Relaxed surfaces of Mn2SbFeRh4 (Pmmn)

Miller indices refer to the conventional cell with roughly a = 4.3 Å, b = 6.2 Å, c = 8.7 Å. A slab's termination, or an adsorbate's site, needn't be the most stable one. Unless it was free, the lattice is the bulk crystal's, which may come from another functional.

A (001) slab (2 Fe, 4 Mn, 8 Rh and 2 Sb atoms, net moment 27.4 μB), relaxed in RPBE:
16
Lattice="4.3982 0 0 0 6.2552 0 0 0 20.9286" pbc="T T F"
Sb 1.1 4.691 7.031
Mn 1.1 1.564 7.154
Rh 3.299 3.141 7.382
Rh 3.299 6.242 7.382
Rh 1.1 0.002 9.381
Fe 3.299 1.564 9.389
Rh 1.1 3.125 9.381
Mn 3.299 4.691 9.456
Mn 1.1 1.564 11.473
Rh 3.299 3.13 11.547
Fe 1.1 4.691 11.539
Rh 3.299 6.253 11.547
Rh 1.1 0.013 13.547
Rh 1.1 3.115 13.547
Mn 3.299 4.691 13.775
Sb 3.299 1.564 13.898

A (001) slab with O added as an adsorbate (4 Fe, 8 Mn, 1 O, 16 Rh and 4 Sb atoms, net moment 53.3 μB), relaxed in RPBE with the first 16 atoms held:
33
Lattice="4.3982 6.2552 0 -4.3982 6.2552 0 0 0 20.9286" pbc="T T F"
Sb -3.299 4.691 5.781
Sb 1.1 4.691 5.781
Mn 1.1 1.564 5.904
Mn 1.1 7.819 5.904
Rh -1.1 3.141 6.132
Rh -1.1 6.242 6.132
Rh 3.299 6.242 6.132
Rh -1.1 9.396 6.132
Fe -1.1 1.564 8.139
Rh 1.1 3.125 8.131
Rh -3.299 6.257 8.131
Rh 1.1 6.257 8.131
Fe -1.1 7.819 8.139
Rh 1.1 9.381 8.131
Mn -1.1 4.691 8.206
Mn 3.299 4.691 8.206
Mn 1.096 1.579 10.24
Fe 1.108 4.691 10.231
Mn 1.096 7.804 10.24
Rh -1.106 3.132 10.3
Rh -1.106 6.251 10.3
Rh 3.292 6.263 10.302
Rh -1.107 9.375 10.302
Fe 1.099 10.947 10.276
Rh 1.119 3.206 12.323
Rh 1.119 6.177 12.323
Rh -3.286 6.274 12.293
Rh 1.112 9.365 12.293
Mn -1.146 4.691 12.523
Mn -1.037 10.947 12.527
Sb 3.288 7.777 12.619
Sb -1.11 7.862 12.619
O 0.262 4.691 13.639

A (001) slab (4 Fe, 8 Mn, 16 Rh and 4 Sb atoms, net moment 54.5 μB), relaxed in RPBE with the first 16 atoms held:
32
Lattice="4.3982 6.2552 0 -4.3982 6.2552 0 0 0 20.9286" pbc="T T F"
Sb -3.299 4.691 5.781
Sb 1.1 4.691 5.781
Mn 1.1 1.564 5.904
Mn 1.1 7.819 5.904
Rh -1.1 3.141 6.132
Rh -1.1 6.242 6.132
Rh 3.299 6.242 6.132
Rh -1.1 9.396 6.132
Fe -1.1 1.564 8.139
Rh 1.1 3.125 8.131
Rh -3.299 6.257 8.131
Rh 1.1 6.257 8.131
Fe -1.1 7.819 8.139
Rh 1.1 9.381 8.131
Mn -1.1 4.691 8.206
Mn 3.299 4.691 8.206
Mn 1.099 1.564 10.223
Mn 1.099 7.819 10.223
Rh -1.099 3.129 10.297
Fe -3.298 4.691 10.289
Fe 1.1 4.691 10.288
Rh -1.099 6.254 10.297
Rh 3.298 6.254 10.297
Rh -1.1 9.385 10.297
Rh 1.099 3.113 12.3
Rh -3.299 6.268 12.297
Rh 1.099 6.27 12.3
Rh 1.1 9.37 12.297
Mn -1.099 4.691 12.523
Mn 3.297 4.691 12.523
Sb -1.1 1.564 12.644
Sb -1.1 7.819 12.644
